Relaxed structures from a DFT study of C on Ga's site at the perfect screw dislocation in GaAs (F-43m)

They can include metastable forms and reference structures, such as a clean host or a free molecule. Learned potentials proposed many of the starting structures, and made any amorphous part.

The defect in the dipole's cell (As288CGa287, charge +1), relaxed in r2SCAN:
576
Lattice="21.2493 -19.6576 2.0034 20.655 19.6576 -2.0062 0 0 16.0337" pbc="T T T"
Ga 30.104 10.234 -0.977
As 27.769 9.466 -0.76
Ga 13.861 6.903 -0.669
As 13.92 9.353 -0.714
As 25.461 6.184 -0.565
Ga 16.254 10.208 -0.579
As 16.144 12.643 -0.562
Ga 25.443 13.565 -0.594
As 18.504 6.111 -0.51
Ga 23.06 10.288 -0.492
As 23.12 12.727 -0.513
Ga 18.471 13.378 -0.465
Ga 18.538 3.654 -0.356
Ga 20.773 7.005 -0.41
As 20.643 9.525 -0.252
As 18.463 15.851 -0.288
Ga 20.741 16.763 -0.291
Ga 40.734 0.387 0.029
As 20.665 19.212 -0.028
Ga 5.795 0.486 0.11
Ga 29.99 0.558 0.3
As 25.695 -3.652 0.388
Ga 14.124 -2.956 0.382
As 5.695 2.925 0.383
Ga 35.983 3.597 0.433
Ga 28.009 -2.806 0.471
As 33.671 2.732 0.604
Ga 8.011 3.7 0.619
As 11.855 -3.882 0.692
As 8.019 6.167 0.732
As 30.403 -6.943 0.839
Ga 11.814 -6.298 0.772
Ga 31.286 6.954 0.904
As 10.357 9.405 0.981
As 31.285 9.412 0.98
As 9.46 -6.968 1.117
Ga 10.34 6.945 1.062
Ga 32.707 -6.14 1.201
As 28.938 6.256 1.217
Ga 12.69 10.179 1.208
As 32.693 -3.658 1.295
As 12.753 2.813 1.331
Ga 28.949 3.833 1.295
Ga 26.629 10.287 1.288
As 15.076 6.153 1.377
Ga 24.309 6.995 1.45
As 17.649 9.497 1.447
As 24.306 9.452 1.419
As 26.623 12.746 1.362
Ga 14.971 13.458 1.43
Ga 7.043 -2.765 1.528
Ga 15.063 3.67 1.522
As 21.998 6.148 1.53
Ga 17.42 6.97 1.482
C 19.639 10.223 1.479
As 19.627 12.333 1.51
Ga 21.921 13.418 1.52
As 4.737 -3.64 1.585
Ga 35.025 -2.925 1.584
As 26.659 2.91 1.58
As 10.723 -0.555 1.659
As 19.709 2.845 1.684
Ga 22.011 3.687 1.673
As 21.863 15.894 1.681
As 34.888 -0.483 1.906
Ga 12.959 0.386 1.916
Ga 26.602 0.441 1.9
As 17.502 -0.456 2.025
As 24.334 -0.389 1.986
Ga 2.285 0.427 2.004
Ga 19.795 0.395 1.972
Ga 37.22 0.358 2.01
As 6.96 -0.332 2.094
As 20.011 -16.819 2.294
Ga 22.313 -15.96 2.308
As 22.194 -3.693 2.288
Ga 17.57 -2.909 2.275
Ga 24.493 -2.832 2.326
As 22.288 -13.505 2.444
As 19.921 -6.992 2.441
Ga 22.231 -6.147 2.445
As 15.27 -3.756 2.403
As 37.173 2.801 2.389
Ga 4.538 3.727 2.405
Ga 17.626 -12.751 2.491
Ga 24.6 -12.664 2.517
As 17.619 -10.292 2.541
As 24.598 -10.205 2.546
Ga 19.934 -9.45 2.491
Ga 15.281 -6.21 2.538
As 15.31 -13.594 2.59
As 26.91 -6.902 2.606
As 29.263 -3.623 2.611
Ga 10.621 -2.906 2.61
Ga 26.912 -9.359 2.678
As 9.184 3.017 2.72
Ga 32.474 3.636 2.743
Ga 12.964 -9.481 2.757
As 12.969 -7.031 2.772
Ga 29.239 -6.093 2.784
As 32.474 6.101 2.835
Ga 30.023 0.608 2.907
Ga 30.108 10.25 3.038
Ga 9.079 0.611 3.066
As 11.541 6.116 3.132
As 33.918 -7.029 3.199
Ga 8.299 -6.094 3.186
Ga 11.534 3.647 3.229
As 13.911 9.386 3.235
As 20.649 9.532 3.206
As 30.124 3.012 3.254
Ga 13.86 6.926 3.334
Ga 27.779 7.012 3.275
As 27.774 9.467 3.27
As 8.321 -3.624 3.36
Ga 31.559 -2.908 3.361
Ga 20.77 7.008 3.447
Ga 16.247 10.218 3.406
Ga 23.068 10.283 3.367
Ga 25.443 13.557 3.406
As 18.5 6.105 3.514
As 25.463 6.192 3.451
As 16.133 12.655 3.451
As 23.124 12.719 3.507
Ga 18.462 13.387 3.525
As 36.219 -3.752 3.57
Ga 3.522 -2.876 3.648
As 16.219 2.813 3.586
Ga 25.487 3.736 3.567
Ga 38.527 -2.928 3.701
As 23.182 2.896 3.695
Ga 18.529 3.643 3.653
As 18.444 15.868 3.66
Ga 20.723 16.77 3.715
As 27.905 -0.329 3.881
As 38.461 -0.475 3.951
As 3.375 -0.427 3.988
As 20.959 -0.424 4.001
Ga 16.265 0.369 3.967
Ga 23.233 0.443 3.975
Ga 40.749 0.392 4.001
As 20.635 19.221 3.991
As 13.938 -0.482 4.067
Ga 5.646 0.422 4.073
Ga 33.896 0.37 4.057
As 23.484 -16.781 4.287
Ga 18.828 -16.007 4.328
As 18.737 -3.73 4.293
Ga 21.036 -2.875 4.264
As 31.662 -0.565 4.315
Ga 18.761 -6.185 4.44
As 25.686 -3.634 4.393
Ga 14.08 -2.928 4.388
Ga 27.988 -2.765 4.447
As 5.709 2.896 4.391
As 18.803 -13.55 4.473
As 25.768 -13.476 4.527
Ga 21.115 -12.703 4.456
As 21.107 -10.245 4.497
Ga 23.423 -9.402 4.533
As 16.453 -7.027 4.528
As 23.41 -6.943 4.475
Ga 35.986 3.625 4.457
Ga 14.145 -12.769 4.641
Ga 16.456 -9.482 4.563
Ga 25.724 -6.095 4.565
As 33.678 2.784 4.644
Ga 28.082 -12.653 4.698
As 14.143 -10.316 4.711
As 28.088 -10.2 4.704
As 11.746 -3.663 4.678
Ga 8 3.829 4.678
Ga 11.762 -6.149 4.772
As 7.998 6.254 4.754
Ga 30.417 -9.42 4.932
As 30.412 -6.965 4.852
Ga 31.278 6.938 4.906
As 10.376 9.416 4.979
As 31.279 9.399 4.984
As 9.451 -6.945 5.136
Ga 10.346 6.957 5.065
Ga 32.761 -6.292 5.199
As 28.955 6.166 5.24
Ga 12.714 10.188 5.232
As 32.801 -3.879 5.28
Ga 26.557 10.292 5.276
As 12.722 2.733 5.368
Ga 28.952 3.699 5.355
As 15.012 6.071 5.381
Ga 24.277 7.004 5.45
As 17.317 9.369 5.445
As 24.215 9.458 5.389
Ga 19.6 10.242 5.412
As 26.595 12.741 5.376
Ga 7.066 -2.808 5.497
Ga 15.028 3.604 5.539
As 21.95 6.221 5.492
Ga 17.322 6.908 5.494
As 19.635 12.68 5.54
Ga 14.974 13.455 5.463
Ga 21.948 13.527 5.534
As 4.748 -3.655 5.584
Ga 35.069 -2.953 5.591
As 26.635 2.93 5.592
Ga 21.991 3.743 5.65
Ga 9.042 0.554 5.67
As 19.706 2.854 5.688
As 21.915 15.977 5.681
As 35.137 -0.506 5.934
Ga 19.778 0.4 5.948
Ga 26.738 0.49 5.864
As 17.497 -0.461 5.971
As 6.833 -0.391 6.024
As 24.433 -0.371 5.993
Ga 2.275 0.427 6.046
Ga 37.383 0.365 6.02
Ga 12.852 0.325 6.132
As 20.011 -16.818 6.294
Ga 22.312 -15.966 6.308
As 22.208 -3.682 6.305
Ga 17.56 -2.912 6.269
Ga 24.508 -2.817 6.345
As 22.291 -13.51 6.449
As 15.262 -3.764 6.383
As 37.199 2.801 6.388
Ga 4.533 3.725 6.385
Ga 17.631 -12.739 6.502
Ga 24.602 -12.665 6.524
Ga 19.938 -9.442 6.503
As 19.928 -6.985 6.455
Ga 15.277 -6.219 6.533
Ga 22.239 -6.139 6.457
As 15.316 -13.574 6.612
As 17.623 -10.282 6.556
As 24.596 -10.21 6.552
As 26.899 -6.924 6.608
As 29.219 -3.648 6.589
Ga 12.957 -9.486 6.732
Ga 26.915 -9.384 6.678
As 12.958 -7.031 6.719
As 9.172 2.867 6.653
Ga 29.218 -6.106 6.78
Ga 10.61 -3.018 6.824
Ga 32.429 3.644 6.787
As 31.644 -0.587 6.907
As 32.454 6.108 6.852
Ga 30.081 10.232 7.037
As 10.696 -0.592 7.082
As 11.511 6.1 7.138
Ga 8.268 -6.109 7.208
Ga 31.557 -3.013 7.165
Ga 11.481 3.637 7.204
Ga 27.756 7.024 7.247
As 27.735 9.47 7.247
As 33.916 -7.02 7.267
As 30.117 2.877 7.341
Ga 13.839 6.886 7.343
As 13.849 9.341 7.272
As 8.27 -3.652 7.4
As 25.444 6.195 7.449
As 20.793 9.431 7.441
Ga 16.151 10.184 7.435
Ga 23.105 10.267 7.442
Ga 25.431 13.564 7.424
As 18.507 6.123 7.517
Ga 20.81 6.979 7.523
As 16.152 12.636 7.46
As 23.115 12.721 7.513
As 36.215 -3.757 7.604
As 16.238 2.813 7.602
Ga 25.468 3.739 7.599
Ga 18.456 13.48 7.554
Ga 38.525 -2.943 7.705
Ga 3.565 -2.823 7.65
As 23.156 2.92 7.684
Ga 18.534 3.668 7.66
As 18.444 15.928 7.695
Ga 20.743 16.787 7.723
Ga 33.8 0.329 7.857
Ga 23.217 0.46 7.938
As 38.459 -0.488 8.011
As 3.488 -0.382 8.002
As 20.929 -0.416 7.992
As 27.779 -0.38 7.968
Ga 16.426 0.375 7.971
Ga 40.733 0.392 8.039
As 20.666 19.233 7.986
As 14.186 -0.509 8.056
Ga 5.793 0.483 8.128
As 23.476 -16.778 8.296
Ga 18.841 -15.996 8.336
As 18.721 -3.722 8.298
Ga 21.022 -2.867 8.267
Ga 29.989 0.561 8.318
Ga 18.751 -6.179 8.447
As 25.694 -3.646 8.408
Ga 14.122 -2.96 8.398
As 5.691 2.922 8.4
Ga 35.982 3.602 8.448
As 18.812 -13.543 8.479
As 25.771 -13.475 8.536
Ga 21.122 -12.7 8.461
As 21.112 -10.245 8.505
Ga 23.426 -9.403 8.543
As 16.439 -7.019 8.537
As 23.412 -6.947 8.485
Ga 28.009 -2.803 8.489
Ga 16.444 -9.477 8.573
Ga 25.724 -6.104 8.574
As 33.671 2.733 8.62
Ga 8.006 3.696 8.636
Ga 14.129 -12.752 8.654
Ga 28.079 -12.632 8.739
As 14.119 -10.288 8.722
As 28.094 -10.181 8.724
As 11.851 -3.887 8.709
As 8.013 6.162 8.749
Ga 11.809 -6.303 8.788
Ga 30.432 -9.409 8.936
As 30.406 -6.944 8.853
Ga 31.274 6.956 8.922
As 10.341 9.4 8.999
As 31.265 9.414 8.997
As 9.454 -6.971 9.136
Ga 10.332 6.939 9.079
Ga 32.71 -6.145 9.216
As 28.923 6.262 9.235
Ga 12.666 10.176 9.226
As 32.698 -3.661 9.31
As 12.726 2.781 9.346
Ga 28.939 3.84 9.314
Ga 26.597 10.284 9.309
As 15.015 6.087 9.392
As 17.324 9.375 9.447
As 24.273 9.462 9.438
As 26.613 12.745 9.38
Ga 14.974 13.455 9.447
Ga 7.045 -2.765 9.543
Ga 15.028 3.628 9.538
As 21.976 6.176 9.545
Ga 17.325 6.918 9.495
Ga 24.289 7.008 9.467
Ga 19.628 10.224 9.495
As 19.629 12.674 9.542
Ga 21.937 13.524 9.539
As 4.742 -3.636 9.602
Ga 35.03 -2.923 9.602
As 26.647 2.922 9.598
As 10.712 -0.57 9.674
As 19.706 2.853 9.699
Ga 22.001 3.717 9.686
As 21.904 15.972 9.698
As 34.89 -0.481 9.92
Ga 12.946 0.365 9.934
Ga 26.598 0.452 9.917
As 17.501 -0.455 10.042
As 24.326 -0.37 10.004
Ga 2.288 0.441 10.02
Ga 19.792 0.404 9.988
Ga 37.221 0.361 10.018
As 6.961 -0.331 10.111
As 20.011 -16.815 10.306
Ga 22.314 -15.957 10.321
As 22.194 -3.688 10.304
Ga 17.568 -2.908 10.292
Ga 24.489 -2.818 10.343
As 15.267 -3.757 10.42
As 37.174 2.803 10.4
Ga 4.539 3.733 10.423
As 22.29 -13.503 10.458
Ga 17.626 -12.749 10.507
Ga 24.602 -12.663 10.531
Ga 19.934 -9.447 10.507
As 19.922 -6.99 10.458
Ga 22.232 -6.143 10.462
As 15.309 -13.591 10.606
As 17.619 -10.29 10.558
As 24.605 -10.204 10.56
As 26.912 -6.902 10.622
Ga 15.277 -6.211 10.555
As 29.267 -3.624 10.628
Ga 10.614 -2.915 10.629
Ga 26.921 -9.359 10.692
As 9.178 3.015 10.738
Ga 12.95 -9.482 10.775
As 12.965 -7.032 10.79
Ga 29.242 -6.095 10.8
Ga 32.473 3.636 10.759
As 32.47 6.101 10.85
Ga 30.023 0.608 10.924
Ga 9.08 0.61 11.084
Ga 30.089 10.25 11.061
As 33.918 -7.032 11.216
Ga 8.287 -6.098 11.204
Ga 11.526 3.64 11.246
As 11.525 6.108 11.153
As 30.121 3.013 11.268
Ga 27.766 7.019 11.298
As 13.835 9.377 11.284
As 27.748 9.473 11.299
As 8.315 -3.629 11.378
Ga 31.564 -2.911 11.378
Ga 13.841 6.915 11.352
Ga 16.145 10.196 11.422
Ga 25.428 13.557 11.423
As 18.501 6.112 11.52
As 25.447 6.205 11.473
Ga 20.804 6.974 11.546
As 20.792 9.426 11.545
Ga 23.105 10.259 11.468
As 16.141 12.648 11.463
As 23.114 12.713 11.514
Ga 18.448 13.487 11.543
As 36.22 -3.752 11.587
As 16.216 2.808 11.601
Ga 25.475 3.749 11.589
Ga 38.521 -2.905 11.717
Ga 3.55 -2.827 11.665
As 23.165 2.927 11.723
Ga 18.523 3.654 11.667
As 18.431 15.934 11.706
Ga 20.731 16.793 11.734
As 27.904 -0.328 11.894
As 38.459 -0.459 11.966
As 3.392 -0.391 12.007
As 20.957 -0.419 12.016
Ga 16.262 0.368 11.985
Ga 40.752 0.401 12.018
Ga 23.226 0.465 11.996
As 20.64 19.238 12.011
As 13.935 -0.485 12.085
Ga 5.659 0.444 12.091
Ga 33.899 0.368 12.074
As 23.486 -16.77 12.302
Ga 18.829 -16.005 12.342
As 18.736 -3.728 12.31
Ga 21.035 -2.871 12.281
As 31.664 -0.567 12.33
As 25.687 -3.631 12.406
Ga 14.077 -2.93 12.406
As 5.716 2.911 12.411
As 18.804 -13.548 12.488
As 25.768 -13.472 12.544
Ga 21.117 -12.701 12.471
As 21.109 -10.243 12.512
Ga 23.426 -9.4 12.547
As 16.451 -7.026 12.544
As 23.412 -6.941 12.49
Ga 18.761 -6.183 12.457
Ga 27.989 -2.764 12.461
Ga 35.99 3.617 12.475
Ga 16.453 -9.482 12.578
Ga 25.725 -6.093 12.579
Ga 14.143 -12.771 12.658
Ga 28.082 -12.652 12.717
As 14.138 -10.317 12.725
As 28.088 -10.199 12.725
As 11.743 -3.664 12.696
As 33.679 2.783 12.66
Ga 8.005 3.838 12.698
Ga 11.757 -6.149 12.79
As 7.998 6.26 12.775
As 30.412 -6.967 12.87
Ga 31.278 6.937 12.921
Ga 30.416 -9.421 12.957
As 10.368 9.417 13.02
As 31.28 9.399 12.997
Ga 10.345 6.96 13.089
As 9.446 -6.945 13.153
Ga 32.76 -6.297 13.216
As 32.805 -3.883 13.299
As 28.954 6.164 13.253
Ga 12.703 10.187 13.288
Ga 26.561 10.296 13.337
As 12.722 2.735 13.385
Ga 28.952 3.698 13.37
As 15.011 6.072 13.396
As 17.32 9.369 13.438
As 26.596 12.745 13.392
Ga 7.067 -2.805 13.517
Ga 17.322 6.909 13.495
Ga 24.279 7.009 13.489
As 24.221 9.462 13.491
As 19.635 12.682 13.533
Ga 14.971 13.45 13.459
Ga 21.948 13.528 13.536
As 4.751 -3.65 13.6
Ga 35.073 -2.956 13.61
As 26.634 2.929 13.605
Ga 15.028 3.606 13.552
As 21.951 6.228 13.594
Ga 19.601 10.243 13.572
Ga 9.048 0.562 13.69
As 19.707 2.855 13.704
Ga 21.992 3.748 13.713
As 21.916 15.977 13.697
Ga 26.737 0.488 13.879
As 17.497 -0.459 13.989
As 35.139 -0.509 13.953
As 6.839 -0.385 14.041
As 24.432 -0.372 14.005
Ga 19.778 0.402 13.965
Ga 37.388 0.352 14.048
Ga 12.853 0.328 14.149
Ga 2.281 0.44 14.065
As 20.012 -16.811 14.311
Ga 22.314 -15.96 14.325
As 22.208 -3.682 14.32
Ga 17.56 -2.91 14.286
As 15.262 -3.763 14.401
Ga 24.508 -2.818 14.358
As 37.202 2.791 14.411
Ga 4.536 3.732 14.404
As 22.291 -13.506 14.466
Ga 17.632 -12.741 14.519
Ga 24.602 -12.662 14.542
Ga 19.938 -9.443 14.518
As 19.928 -6.985 14.471
Ga 15.277 -6.218 14.55
Ga 22.239 -6.14 14.473
As 15.318 -13.58 14.628
As 17.623 -10.284 14.57
As 24.594 -10.208 14.569
As 26.899 -6.924 14.624
As 29.22 -3.649 14.604
Ga 12.957 -9.486 14.747
Ga 26.912 -9.383 14.697
As 12.958 -7.031 14.736
As 9.183 2.877 14.672
Ga 29.217 -6.107 14.797
Ga 10.612 -3.013 14.844
Ga 32.432 3.641 14.801
As 31.645 -0.589 14.923
As 32.457 6.105 14.866
As 10.699 -0.587 15.102
Ga 8.269 -6.105 15.226
Ga 31.557 -3.014 15.18
Ga 11.494 3.651 15.224
As 11.528 6.114 15.159
As 33.911 -7.021 15.289
Ga 27.771 7.019 15.267
As 8.271 -3.649 15.42
As 30.121 2.873 15.353
As 36.215 -3.763 15.627
As 16.241 2.817 15.618
Ga 25.479 3.728 15.621
Ga 3.566 -2.822 15.664
As 23.171 2.897 15.713
Ga 38.528 -2.958 15.762
Ga 33.8 0.327 15.875
As 3.49 -0.381 16.019
As 20.931 -0.42 16.008
As 27.781 -0.384 15.982
Ga 16.428 0.377 15.99
Ga 23.223 0.441 15.96
As 14.188 -0.504 16.073
As 38.462 -0.5 16.051
As 23.479 -16.768 16.315
As 18.721 -3.724 16.315
Ga 21.022 -2.871 16.283
Ga 18.842 -15.999 16.356
As 18.811 -13.546 16.497
Ga 21.121 -12.701 16.479
As 21.11 -10.246 16.521
As 23.411 -6.949 16.501
Ga 18.752 -6.181 16.464
As 25.77 -13.47 16.555
Ga 16.446 -9.478 16.589
Ga 23.423 -9.404 16.56
As 16.44 -7.02 16.553
Ga 25.723 -6.107 16.589
Ga 14.132 -12.755 16.669
As 14.122 -10.291 16.735
As 28.086 -10.178 16.747
Ga 28.078 -12.628 16.759
Ga 30.42 -9.407 16.964
